Relaxed structures from a DFT study of a vacancy of Ga in free-standing monolayer GaSe

They can include metastable forms and reference structures, such as a clean host or a free molecule. Learned potentials proposed many of the starting structures, and made any amorphous part.

A slab (Ga71Se72, charge +1), relaxed in HSE06:
143
Lattice="22.6561 0 0 -11.328 19.6207 0 0 0 21" pbc="T T F"
Se -9.374 18.491 7.9
Se 7.589 2.206 8.139
Se 13.214 11.946 8.137
Se -7.492 15.183 8.055
Se -3.729 15.234 8.102
Se -5.568 18.52 8.06
Se 11.366 2.181 8.198
Se 15.15 2.17 8.25
Se 3.777 2.278 8.164
Se 13.243 5.435 8.215
Se 17.024 5.417 8.25
Se 1.876 5.461 8.219
Se 5.671 5.48 8.169
Se 9.459 5.455 8.186
Se -3.757 8.681 8.223
Se -0.002 8.703 8.222
Se 3.771 8.725 8.197
Se 7.553 8.72 8.19
Se 11.334 8.703 8.186
Se 15.123 8.688 8.198
Se -5.645 11.949 8.157
Se -1.877 11.973 8.187
Se 1.89 11.99 8.206
Se 5.657 11.993 8.196
Se 9.419 11.97 8.167
Se 11.245 15.211 8.159
Se 0.021 15.262 8.187
Se 3.791 15.272 8.22
Se 7.537 15.266 8.215
Se -1.842 18.536 8.157
Se 1.932 18.536 8.223
Se 18.925 2.157 8.286
Se -1.855 5.387 8.277
Se 5.737 18.536 8.275
Se 0.049 2.085 8.476
Se 9.548 18.536 8.471
Ga 3.829 -0.002 9.018
Ga -9.411 16.302 9.018
Ga -5.618 16.323 9.205
Ga 7.607 0.027 9.277
Ga 5.723 3.307 9.304
Ga 9.476 3.278 9.333
Ga 7.568 6.544 9.339
Ga 5.664 9.811 9.344
Ga 9.446 9.796 9.338
Ga 13.228 9.777 9.332
Ga 11.326 13.012 9.302
Ga 15.109 13.021 9.276
Ga -3.769 13.07 9.308
Ga -0.001 13.082 9.346
Ga -1.875 16.351 9.308
Ga 11.359 0.004 9.351
Ga 1.932 3.341 9.447
Ga 13.247 3.262 9.376
Ga 17.026 3.252 9.429
Ga -3.751 6.512 9.404
Ga 0.001 6.543 9.411
Ga 11.348 6.529 9.351
Ga 15.128 6.519 9.376
Ga 3.782 6.553 9.353
Ga -1.885 9.804 9.366
Ga 1.884 9.811 9.361
Ga 17.005 9.783 9.351
Ga 3.775 13.085 9.36
Ga 7.545 13.069 9.35
Ga 5.663 16.35 9.408
Ga 9.402 16.277 9.442
Ga 1.896 16.353 9.365
Ga -11.061 19.465 9.385
Ga 3.815 19.615 9.402
Ga 18.884 0.033 9.521
Ga 20.742 3.253 9.526
Ga 3.663 0.123 11.498
Ga 13.054 16.384 11.495
Ga 7.511 0.033 11.734
Ga 15.055 13.103 11.733
Ga -5.702 16.372 11.657
Se -10.143 18.933 11.681
Ga 11.306 0.004 11.809
Ga 5.696 3.299 11.76
Ga 9.456 3.273 11.79
Ga 13.233 3.262 11.833
Ga 7.561 6.539 11.797
Ga 11.341 6.534 11.808
Ga 15.12 6.531 11.833
Ga 3.779 6.564 11.809
Ga -1.904 9.832 11.822
Ga 1.878 9.822 11.819
Ga 5.662 9.813 11.801
Ga 9.447 9.804 11.796
Ga 13.222 9.797 11.789
Ga 16.977 9.83 11.809
Ga 11.32 13.039 11.757
Ga -3.807 13.109 11.765
Ga -0.024 13.096 11.802
Ga 3.763 13.085 11.818
Ga 7.535 13.067 11.807
Ga -1.927 16.365 11.765
Ga 1.864 16.355 11.821
Ga 17.032 3.248 11.89
Ga 1.836 3.348 11.909
Ga -3.764 6.541 11.861
Ga -0.006 6.564 11.869
Ga 5.642 16.346 11.866
Ga 9.35 16.355 11.904
Ga 3.785 19.612 11.86
Ga -1.838 3.24 11.975
Ga 7.608 19.597 11.97
Se -7.686 15.407 12.728
Se -5.857 18.575 12.727
Se 3.78 2.142 12.834
Se 11.364 15.276 12.833
Se 7.544 2.179 12.923
Se 5.666 5.447 12.949
Se 7.556 8.719 12.946
Se -1.931 12.03 12.946
Se 9.445 11.991 12.947
Se 13.214 11.999 12.922
Se -5.713 12.056 12.919
Se -3.861 15.311 12.889
Se -0.054 15.28 12.946
Se -1.967 18.541 12.92
Se 0.069 2.147 12.964
Se 11.32 2.178 12.965
Se 15.107 2.173 13.007
Se 9.443 5.446 12.952
Se 13.22 5.449 12.976
Se -1.876 5.479 13.045
Se 1.915 5.524 13.025
Se 17 5.453 13.008
Se 3.78 8.736 12.962
Se 11.334 8.722 12.951
Se 15.102 8.73 12.965
Se -3.792 8.752 12.977
Se -0.012 8.758 12.989
Se 1.865 12.006 12.961
Se 5.654 11.982 12.961
Se 7.504 15.203 13.022
Se 3.74 15.255 12.988
Se 1.856 18.531 12.975
Se 5.651 18.508 13.041
Se 9.511 18.49 12.956
Se 18.894 2.173 13.1

A slab (Ga71Se72, net moment 1 μB), relaxed in HSE06:
143
Lattice="22.6561 0 0 -11.328 19.6207 0 0 0 21" pbc="T T F"
Se 11.189 15.145 7.668
Se -7.313 15.143 7.8
Se 13.238 11.938 7.942
Se 7.456 15.207 7.924
Se 9.37 18.576 7.852
Se -5.565 11.882 8.036
Se 9.357 11.896 7.959
Se 5.584 18.554 8.03
Se 13.22 5.441 8.143
Se 7.494 8.643 8.132
Se 11.311 8.681 8.069
Se 15.136 8.677 8.09
Se -1.852 11.926 8.144
Se 5.597 11.914 8.078
Se -0.009 15.241 8.135
Se 3.719 15.232 8.073
Se -3.729 15.254 8.108
Se 1.842 18.54 8.132
Se 11.302 2.187 8.173
Se 15.124 2.199 8.164
Se 18.983 2.242 8.238
Se 9.402 5.426 8.174
Se 17.036 5.432 8.209
Se -3.71 8.612 8.197
Se 3.722 8.6 8.243
Se 1.864 11.921 8.158
Se -1.931 18.546 8.185
Se -5.742 18.578 8.237
Se 7.479 2.175 8.278
Se 5.584 5.359 8.304
Se 0.013 8.596 8.285
Se -1.792 5.278 8.383
Se 3.62 2.047 8.459
Se 1.822 5.229 8.461
Ga 13.233 15.636 8.9
Ga 9.393 16.455 8.872
Ga 11.271 13.057 8.978
Ga -7.489 13.02 9.058
Ga 7.511 13.075 9.127
Ga 5.644 16.357 9.136
Ga 7.599 19.543 9.108
Ga 9.408 9.78 9.205
Ga 13.22 9.794 9.173
Ga -3.749 13.048 9.238
Ga -5.644 16.326 9.223
Ga 11.313 0.005 9.317
Ga 13.219 3.271 9.306
Ga 7.519 6.504 9.349
Ga 11.32 6.533 9.277
Ga 15.115 6.529 9.298
Ga -5.628 9.748 9.259
Ga 5.632 9.769 9.295
Ga 0.005 13.059 9.299
Ga 3.757 13.062 9.25
Ga -1.871 16.345 9.301
Ga 1.881 16.348 9.266
Ga 3.764 19.61 9.265
Ga 17.026 3.248 9.352
Ga 9.424 3.269 9.354
Ga -3.727 6.458 9.407
Ga -1.871 9.766 9.355
Ga 1.879 9.77 9.377
Ga -3.796 19.608 9.392
Se 0.036 1.518 9.458
Ga 5.585 3.198 9.49
Ga 0 6.467 9.55
Ga 3.721 6.456 9.481
Se -9.489 17.966 9.568
Ga 20.743 3.162 9.693
Ga -7.454 19.542 9.697
Ga 1.897 3.15 9.827
Ga 9.461 16.448 11.324
Ga 11.363 13.186 11.43
Ga -7.589 13.173 11.508
Ga 18.837 0.069 11.57
Ga 13.212 9.858 11.629
Ga 7.582 13.156 11.581
Ga 5.685 16.39 11.596
Ga 15.115 0.009 11.721
Ga 11.334 6.577 11.734
Ga -5.692 9.865 11.711
Ga 5.691 9.869 11.748
Ga 9.46 9.88 11.659
Ga -3.783 13.102 11.693
Ga 3.796 13.114 11.705
Ga -5.635 16.411 11.689
Ga 1.908 16.366 11.722
Ga -9.436 16.791 11.734
Ga 11.348 0.013 11.772
Ga 0.014 0.492 11.767
Ga 9.462 3.296 11.808
Ga 13.217 3.288 11.762
Ga 16.981 3.285 11.811
Ga 7.577 6.593 11.801
Ga 15.092 6.574 11.753
Ga -1.899 9.846 11.809
Ga 1.898 9.851 11.83
Ga 0.006 13.101 11.755
Ga -1.868 16.365 11.755
Ga 7.572 0.009 11.856
Ga -3.797 6.591 11.864
Ga 3.786 6.598 11.936
Ga 5.679 3.313 11.954
Ga -0.01 6.586 12.007
Ga 3.894 0.159 12.123
Ga 20.676 3.408 12.115
Ga 1.969 3.41 12.249
Se 11.36 15.432 12.521
Se 9.544 18.652 12.525
Se 9.513 12.121 12.704
Se 13.193 12.104 12.67
Se -7.641 15.398 12.662
Se 7.657 15.373 12.667
Se 11.341 8.796 12.825
Se -5.745 12.095 12.784
Se 5.732 12.081 12.83
Se 3.833 15.299 12.829
Se 5.706 18.532 12.812
Se 11.348 2.192 12.936
Se 15.082 2.178 12.916
Se 9.471 5.496 12.934
Se 13.207 5.484 12.902
Se -3.833 8.811 12.942
Se 7.604 8.81 12.888
Se 15.068 8.79 12.853
Se -1.912 12.047 12.906
Se 1.915 12.055 12.918
Se -3.793 15.272 12.858
Se 0.022 15.279 12.9
Se -1.847 18.526 12.944
Se 1.914 18.533 12.896
Se 18.787 2.119 13.015
Se 7.608 2.195 13.006
Se 5.725 5.53 13.034
Se 16.948 5.482 12.956
Se -0.009 8.823 13.029
Se 3.825 8.823 12.984
Se -9.532 18.864 13.042
Se -5.576 18.476 13.068
Se -1.961 5.605 13.187
Se 1.922 5.633 13.249
Se 3.904 2.29 13.332
Se -0.047 2.381 13.294

A slab (Ga71Se72, charge -1), relaxed in HSE06:
143
Lattice="22.6561 0 0 -11.328 19.6207 0 0 0 21" pbc="T T F"
Se 3.777 2.184 8.104
Se 7.555 2.179 8.14
Se 11.328 2.18 8.143
Se 15.102 2.179 8.141
Se 18.879 2.184 8.105
Se -1.897 5.48 8.11
Se 1.897 5.48 8.11
Se 5.663 5.453 8.143
Se 9.44 5.451 8.143
Se 13.216 5.45 8.143
Se 16.993 5.453 8.143
Se -3.779 8.728 8.14
Se 0 8.733 8.14
Se 3.779 8.728 8.14
Se 7.551 8.72 8.143
Se 11.328 8.719 8.142
Se 15.105 8.72 8.143
Se -5.656 11.98 8.136
Se -1.885 11.991 8.14
Se 1.885 11.991 8.14
Se 5.656 11.98 8.137
Se 9.437 11.987 8.138
Se 13.219 11.987 8.137
Se -7.528 15.232 8.102
Se 7.528 15.233 8.103
Se -3.762 15.253 8.134
Se 0 15.257 8.139
Se 3.763 15.253 8.135
Se 11.328 15.256 8.097
Se -5.628 18.525 8.104
Se -1.876 18.529 8.137
Se 1.877 18.529 8.137
Se 5.629 18.525 8.105
Se 0 2.074 8.244
Se -9.504 18.567 8.181
Se 9.508 18.569 8.189
Ga -1.81 3.238 9.189
Ga 1.811 3.238 9.189
Ga -9.429 16.437 9.17
Ga -5.673 16.356 9.249
Ga 9.429 16.436 9.172
Ga -7.622 19.568 9.173
Ga 7.622 19.568 9.175
Ga 5.634 3.252 9.27
Ga 9.435 3.266 9.29
Ga 13.221 3.266 9.291
Ga 17.023 3.252 9.271
Ga -3.76 6.538 9.28
Ga 0 6.529 9.26
Ga 3.76 6.539 9.28
Ga 7.546 6.538 9.291
Ga 11.328 6.54 9.292
Ga 15.11 6.538 9.291
Ga -5.661 9.811 9.293
Ga -1.888 9.811 9.29
Ga 1.889 9.811 9.29
Ga 5.661 9.811 9.292
Ga 9.439 9.816 9.289
Ga 13.217 9.816 9.289
Ga -7.544 13.092 9.274
Ga -3.775 13.079 9.287
Ga 0 13.08 9.291
Ga 3.775 13.079 9.287
Ga 7.544 13.092 9.275
Ga 11.328 13.115 9.265
Ga -1.887 16.35 9.287
Ga 1.887 16.35 9.287
Ga 5.673 16.356 9.251
Ga -3.782 19.608 9.276
Ga 0 19.617 9.292
Ga 3.783 19.608 9.277
Ga 3.856 0.056 11.625
Ga 18.799 0.057 11.627
Ga 1.98 3.318 11.639
Ga 20.676 3.318 11.64
Ga 9.448 16.254 11.624
Ga 13.208 16.255 11.622
Ga 11.328 -0.002 11.748
Ga 5.672 3.274 11.728
Ga 9.441 3.269 11.745
Ga 13.215 3.269 11.746
Ga 16.984 3.274 11.729
Ga -3.775 6.548 11.738
Ga 0 6.534 11.72
Ga 3.775 6.548 11.737
Ga 7.552 6.542 11.746
Ga 11.328 6.541 11.748
Ga 15.105 6.542 11.746
Ga -5.663 9.812 11.748
Ga -1.889 9.811 11.746
Ga 1.889 9.811 11.746
Ga 5.663 9.812 11.748
Ga 9.439 9.811 11.744
Ga 13.217 9.811 11.744
Ga -7.546 13.078 11.731
Ga -3.777 13.081 11.743
Ga 0 13.081 11.747
Ga 3.777 13.081 11.743
Ga 7.546 13.078 11.732
Ga 11.328 13.072 11.722
Ga -5.67 16.354 11.709
Ga -1.889 16.351 11.743
Ga 1.888 16.351 11.743
Ga 5.67 16.354 11.711
Ga -3.77 19.617 11.733
Ga 3.77 19.617 11.734
Ga -0.001 0.008 12.393
Se -9.342 18.475 12.84
Se 9.341 18.475 12.842
Se 3.786 2.182 12.885
Se 7.554 2.178 12.893
Se 11.328 2.18 12.902
Se 15.102 2.179 12.893
Se 18.87 2.182 12.887
Se 0 2.301 12.854
Se -1.89 5.455 12.894
Se 1.89 5.455 12.893
Se 5.664 5.452 12.893
Se 9.44 5.45 12.901
Se 13.216 5.45 12.901
Se 16.992 5.452 12.894
Se -3.777 8.724 12.903
Se 0 8.715 12.89
Se 3.777 8.724 12.903
Se 7.553 8.721 12.902
Se 11.328 8.721 12.9
Se 15.104 8.721 12.902
Se -5.663 11.992 12.9
Se -1.888 11.992 12.9
Se 1.888 11.992 12.901
Se 5.663 11.991 12.9
Se 9.439 11.992 12.89
Se 13.217 11.992 12.89
Se -7.554 15.262 12.878
Se -3.784 15.266 12.886
Se 0 15.261 12.899
Se 3.784 15.265 12.886
Se 7.554 15.262 12.88
Se 11.329 15.254 12.876
Se -5.665 18.532 12.879
Se -1.887 18.529 12.901
Se 1.887 18.529 12.901
Se 5.665 18.531 12.881

A slab (Ga71Se72, charge -2, net moment 1 μB), relaxed in HSE06:
143
Lattice="22.6561 0 0 -11.328 19.6207 0 0 0 21" pbc="T T F"
Se -7.496 15.183 7.894
Se -5.569 18.521 7.894
Se 3.754 2.284 8.024
Se -3.734 15.237 8.029
Se 11.227 15.228 8.023
Se -9.369 18.49 7.954
Se 7.569 2.204 8.075
Se 11.368 2.184 8.128
Se 5.66 5.478 8.118
Se 9.451 5.456 8.115
Se 3.766 8.721 8.137
Se 7.547 8.723 8.118
Se 11.328 8.707 8.114
Se 15.121 8.684 8.128
Se -5.644 11.942 8.078
Se -1.868 11.962 8.111
Se 1.895 11.986 8.143
Se 5.658 11.998 8.136
Se 9.414 11.98 8.117
Se 13.204 11.964 8.074
Se 0.034 15.257 8.111
Se -1.836 18.538 8.078
Se 15.166 2.167 8.215
Se 1.865 5.434 8.186
Se 13.245 5.434 8.152
Se 17.034 5.403 8.216
Se -3.751 8.665 8.164
Se 0 8.682 8.184
Se 3.809 15.279 8.183
Se 7.554 15.289 8.184
Se 1.948 18.537 8.163
Se 18.958 2.135 8.315
Se -1.846 5.352 8.269
Se 5.77 18.544 8.268
Se 0.065 2.015 8.555
Se 9.617 18.557 8.555
Ga 3.886 0.029 9.003
Ga 13.245 16.24 9.003
Ga -5.663 16.35 9.088
Ga 5.657 3.275 9.226
Ga -7.544 13.073 9.175
Ga -3.769 13.07 9.218
Ga 11.32 13.084 9.225
Ga -1.875 16.35 9.218
Ga -3.765 19.617 9.175
Ga 11.359 0.001 9.274
Ga 9.456 3.27 9.253
Ga 13.249 3.258 9.315
Ga 3.764 6.541 9.297
Ga 7.554 6.544 9.27
Ga 11.341 6.533 9.277
Ga 15.131 6.518 9.315
Ga -5.649 9.783 9.274
Ga -1.883 9.797 9.305
Ga 1.886 9.806 9.305
Ga 5.661 9.812 9.277
Ga 9.438 9.807 9.269
Ga 13.224 9.796 9.252
Ga 0.002 13.08 9.273
Ga 3.779 13.085 9.304
Ga 7.545 13.09 9.296
Ga 1.902 16.353 9.304
Ga 17.049 3.237 9.41
Ga 1.965 3.303 9.446
Ga -3.737 6.499 9.366
Ga 0.008 6.516 9.391
Ga 9.449 16.268 9.445
Ga 5.689 16.356 9.39
Ga 3.831 19.608 9.365
Ga 18.923 0.013 9.58
Ga 20.779 3.227 9.581
Ga -10.968 19.413 9.564
Ga 3.69 0.074 11.431
Ga 13.109 16.388 11.431
Ga 7.462 0 11.639
Ga -7.597 13.159 11.639
Ga -5.725 16.386 11.552
Ga 11.29 0.001 11.731
Ga 5.617 3.254 11.69
Ga 9.43 3.264 11.711
Ga 7.544 6.537 11.728
Ga 11.33 6.539 11.736
Ga -5.684 9.843 11.732
Ga 5.659 9.813 11.735
Ga 9.439 9.819 11.727
Ga 13.216 9.822 11.71
Ga -3.807 13.109 11.676
Ga -0.024 13.095 11.732
Ga 11.318 13.13 11.689
Ga -1.928 16.363 11.676
Ga 13.222 3.262 11.774
Ga 15.114 6.54 11.774
Ga -3.762 6.556 11.826
Ga 3.759 6.556 11.757
Ga -1.904 9.833 11.763
Ga 1.879 9.822 11.764
Ga 3.761 13.083 11.763
Ga 7.53 13.088 11.755
Ga 1.861 16.353 11.762
Se -9.972 18.838 11.815
Ga 3.769 19.601 11.825
Ga 17.04 3.243 11.872
Ga 1.813 3.293 11.901
Ga -0.002 6.545 11.855
Ga 5.659 16.35 11.854
Ga 9.382 16.403 11.9
Ga -1.814 3.252 12.03
Ga 7.605 19.566 12.029
Se -7.648 15.398 12.706
Se -5.831 18.545 12.706
Se 3.778 2.1 12.836
Se 7.523 2.162 12.817
Se 13.216 12.025 12.816
Se -5.718 12.065 12.821
Se -3.862 15.31 12.776
Se 11.398 15.299 12.835
Se -1.98 18.54 12.821
Se 11.3 2.177 12.889
Se 5.659 5.431 12.864
Se 9.433 5.443 12.873
Se 13.207 5.456 12.908
Se 3.784 8.741 12.901
Se 7.553 8.72 12.88
Se 11.331 8.731 12.873
Se 15.092 8.746 12.889
Se -3.808 8.779 12.917
Se -0.013 8.771 12.934
Se -1.933 12.036 12.874
Se 1.858 12.008 12.902
Se 5.65 11.973 12.901
Se 9.455 12.005 12.863
Se 3.726 15.246 12.933
Se -0.062 15.277 12.874
Se 1.821 18.529 12.917
Se 15.083 2.177 12.959
Se -1.905 5.533 13.038
Se 1.929 5.522 12.99
Se 16.984 5.471 12.96
Se 7.51 15.189 12.989
Se 5.583 18.504 13.036
Se 0.046 2.224 13.058
Se 18.869 2.186 13.106
Se 9.424 18.468 13.057

A slab (Ga71Se72, charge -2, net moment 1 μB), relaxed in HSE06:
143
Lattice="22.6561 0 0 -11.328 19.6207 0 0 0 21" pbc="T T F"
Se 3.77 2.177 8.109
Se 7.552 2.178 8.14
Se 11.328 2.18 8.144
Se 15.105 2.178 8.139
Se 18.887 2.177 8.108
Se -1.897 5.48 8.104
Se 1.898 5.48 8.104
Se 5.662 5.452 8.141
Se 9.439 5.45 8.144
Se 13.217 5.45 8.144
Se 16.995 5.452 8.14
Se -3.779 8.73 8.136
Se 0 8.733 8.137
Se 3.78 8.729 8.137
Se 7.552 8.721 8.144
Se 11.328 8.722 8.144
Se 15.105 8.721 8.143
Se -5.657 11.983 8.136
Se -1.885 11.992 8.137
Se 1.886 11.992 8.137
Se 5.657 11.983 8.136
Se 9.438 11.993 8.139
Se 13.219 11.993 8.139
Se -7.531 15.238 8.104
Se 7.532 15.238 8.104
Se -3.765 15.255 8.135
Se 0 15.258 8.137
Se 3.765 15.254 8.135
Se 11.329 15.269 8.108
Se -5.634 18.525 8.104
Se -1.878 18.529 8.136
Se 1.878 18.529 8.135
Se 5.635 18.525 8.104
Se 0 2.116 8.179
Se -9.491 18.56 8.168
Se 9.49 18.559 8.162
Ga -1.802 3.232 9.21
Ga 1.803 3.233 9.21
Ga -9.431 16.445 9.209
Ga 9.432 16.446 9.208
Ga -7.63 19.566 9.208
Ga 7.631 19.566 9.207
Ga 5.621 3.245 9.272
Ga 17.036 3.245 9.271
Ga 9.43 3.262 9.29
Ga 13.227 3.262 9.289
Ga -3.753 6.535 9.277
Ga 0 6.521 9.258
Ga 3.754 6.535 9.278
Ga 7.54 6.536 9.29
Ga 11.328 6.541 9.292
Ga 15.117 6.536 9.289
Ga -5.658 9.814 9.29
Ga -1.887 9.81 9.285
Ga 1.888 9.81 9.285
Ga 5.659 9.814 9.29
Ga 9.438 9.825 9.289
Ga 13.219 9.825 9.289
Ga -7.545 13.103 9.276
Ga -3.776 13.082 9.285
Ga 0 13.081 9.288
Ga 3.777 13.082 9.285
Ga 7.545 13.103 9.276
Ga 11.328 13.131 9.27
Ga -5.68 16.36 9.256
Ga -1.889 16.351 9.285
Ga 1.89 16.351 9.284
Ga 5.68 16.36 9.255
Ga -3.791 19.604 9.277
Ga 0 19.614 9.29
Ga 3.792 19.604 9.276
Ga 0.002 0.004 11.489
Ga -1.885 3.28 11.665
Ga 1.886 3.28 11.666
Ga 5.637 3.255 11.727
Ga 9.432 3.263 11.745
Ga 13.225 3.263 11.744
Ga 17.02 3.255 11.726
Ga -3.76 6.536 11.734
Ga 0 6.525 11.72
Ga 3.76 6.536 11.735
Ga 7.542 6.537 11.745
Ga 11.329 6.541 11.748
Ga 15.115 6.537 11.744
Ga -5.66 9.814 11.745
Ga -1.887 9.809 11.741
Ga 1.888 9.809 11.741
Ga 5.66 9.814 11.745
Ga 9.438 9.822 11.744
Ga 13.219 9.822 11.744
Ga -7.548 13.097 11.733
Ga -3.777 13.083 11.741
Ga 0 13.081 11.744
Ga 3.778 13.083 11.741
Ga 7.549 13.097 11.733
Ga 11.329 13.112 11.726
Ga -9.432 16.351 11.665
Ga -5.677 16.359 11.719
Ga -1.89 16.352 11.741
Ga 1.891 16.352 11.74
Ga 5.678 16.359 11.718
Ga 9.433 16.352 11.664
Ga -7.548 19.616 11.664
Ga -3.788 19.611 11.733
Ga 0.001 19.616 11.745
Ga 3.788 19.611 11.733
Ga 7.55 19.616 11.662
Se 0 2.184 12.805
Se -9.439 18.531 12.804
Se 9.441 18.532 12.802
Se 3.761 2.172 12.866
Se 7.544 2.177 12.886
Se 11.329 2.18 12.895
Se 15.113 2.177 12.885
Se 18.896 2.172 12.865
Se 5.657 5.446 12.886
Se 9.438 5.449 12.895
Se 13.219 5.449 12.895
Se 17 5.446 12.885
Se -1.885 5.452 12.888
Se 1.886 5.452 12.889
Se -3.775 8.721 12.895
Se 0 8.717 12.883
Se 3.776 8.722 12.895
Se 7.552 8.722 12.896
Se 11.329 8.724 12.895
Se 15.105 8.722 12.895
Se -5.663 11.992 12.895
Se -1.887 11.991 12.895
Se 1.888 11.991 12.895
Se 5.663 11.992 12.895
Se 9.441 12 12.885
Se 13.216 12 12.885
Se -7.55 15.264 12.885
Se -3.78 15.264 12.883
Se 0 15.261 12.894
Se 3.78 15.264 12.883
Se 7.551 15.264 12.884
Se 11.328 15.279 12.865
Se -5.665 18.529 12.885
Se -1.888 18.53 12.895
Se 1.889 18.53 12.895
Se 5.667 18.53 12.883

A slab (Ga71Se72, charge +2, net moment 1 μB), relaxed in rev-vdW-DF2:
143
Lattice="22.7553 0 0 -11.3777 19.7067 0 0 0 21" pbc="T T F"
Se 11.237 15.164 7.668
Se -7.343 15.18 7.818
Se 13.3 11.946 7.898
Se 9.428 11.958 7.937
Se 7.51 15.276 7.901
Se 11.364 8.706 8.038
Se -5.612 11.951 8.018
Se 5.639 11.977 8.037
Se 3.739 15.298 8.024
Se 5.622 18.63 8.05
Se 9.5 18.692 7.963
Se 11.353 2.194 8.126
Se 15.183 2.211 8.118
Se 9.446 5.446 8.127
Se 13.279 5.46 8.103
Se 7.536 8.687 8.089
Se 15.203 8.704 8.059
Se -1.869 11.986 8.108
Se 1.878 11.98 8.116
Se -3.758 15.322 8.069
Se -0.007 15.313 8.092
Se -1.933 18.627 8.138
Se 1.861 18.619 8.083
Se 7.516 2.186 8.221
Se 5.613 5.392 8.242
Se 17.109 5.461 8.169
Se 0.012 8.643 8.237
Se 3.743 8.646 8.192
Se -3.732 8.66 8.157
Se -5.766 18.663 8.175
Se 19.056 2.269 8.261
Se -1.801 5.317 8.342
Ga 13.307 16.103 8.309
Se 3.633 2.071 8.4
Se 1.827 5.26 8.412
Ga 9.417 16.502 8.913
Ga 11.37 13.008 9.031
Ga 15.193 12.989 9.106
Ga 7.557 13.109 9.135
Ga 5.654 16.396 9.142
Ga 7.611 19.661 9.112
Ga 9.457 9.802 9.203
Ga 13.279 9.789 9.186
Ga -3.765 13.109 9.241
Ga 3.779 13.116 9.239
Ga -5.618 16.444 9.248
Ga 11.368 0.01 9.301
Ga 15.127 0.014 9.265
Ga 9.469 3.283 9.336
Ga 13.264 3.287 9.299
Ga 7.559 6.531 9.33
Ga 11.368 6.543 9.271
Ga 15.174 6.548 9.297
Ga -1.879 9.814 9.345
Ga 5.663 9.81 9.279
Ga 17.097 9.782 9.26
Ga 0.006 13.12 9.285
Ga -1.875 16.422 9.288
Ga 1.889 16.422 9.256
Ga 7.585 0.001 9.373
Se 0.018 1.513 9.438
Ga 17.052 3.291 9.352
Ga -3.751 6.5 9.4
Ga 1.89 9.817 9.359
Ga 5.63 3.234 9.461
Ga 0.006 6.515 9.535
Ga 3.749 6.493 9.456
Se -9.595 18.062 9.6
Ga 20.848 3.223 9.696
Ga -7.416 19.688 9.681
Ga 1.921 3.188 9.806
Ga 9.501 16.493 11.369
Ga 11.416 13.162 11.484
Ga 18.926 0.077 11.608
Ga 13.273 9.866 11.647
Ga 7.612 13.185 11.589
Ga 15.141 13.165 11.558
Ga 5.693 16.428 11.605
Ga 15.141 0.031 11.723
Ga 11.381 6.587 11.732
Ga 5.716 9.903 11.737
Ga 9.5 9.893 11.662
Ga 17.042 9.89 11.716
Ga -3.789 13.158 11.697
Ga 0.01 13.159 11.745
Ga 3.812 13.166 11.698
Ga -1.871 16.438 11.747
Ga 1.913 16.44 11.716
Ga -5.634 16.49 11.71
Ga 7.612 0.015 11.843
Ga 11.396 0.017 11.761
Ga -0.002 0.51 11.769
Ga 9.503 3.308 11.794
Ga 13.263 3.305 11.759
Ga 17.019 3.326 11.814
Ga 7.611 6.612 11.787
Ga 15.153 6.593 11.756
Ga -1.902 9.888 11.802
Ga 1.909 9.893 11.816
Ga -9.464 16.824 11.791
Ga 5.714 3.337 11.931
Ga -3.816 6.627 11.863
Ga 3.81 6.628 11.915
Ga -0.001 6.629 11.995
Ga 3.931 0.16 12.121
Ga -1.955 3.457 12.132
Ga 1.976 3.431 12.243
Se 11.418 15.454 12.538
Se 9.582 18.716 12.55
Se -7.655 15.435 12.677
Se 7.688 15.425 12.696
Se -5.754 12.134 12.828
Se 9.545 12.149 12.752
Se 13.257 12.116 12.751
Se 5.719 18.611 12.786
Se 13.263 5.501 12.933
Se 7.632 8.837 12.908
Se 11.387 8.814 12.857
Se 15.14 8.814 12.891
Se -1.914 12.099 12.929
Se 1.927 12.108 12.931
Se 5.756 12.127 12.856
Se -3.8 15.337 12.892
Se 0.024 15.348 12.917
Se 3.843 15.36 12.863
Se 1.915 18.612 12.926
Se 7.637 2.204 13.018
Se 11.393 2.198 12.956
Se 15.139 2.191 12.954
Se 18.875 2.15 12.994
Se 9.506 5.51 12.954
Se 17.025 5.512 12.993
Se 5.749 5.551 13.049
Se -3.843 8.851 12.971
Se -0.003 8.867 13.05
Se 3.843 8.858 12.997
Se -1.857 18.609 12.957
Se -9.574 18.933 13.032
Se -5.598 18.562 13.099
Se -1.962 5.65 13.215
Se 3.922 2.298 13.331
Se -0.039 2.384 13.332
Se 1.935 5.66 13.258
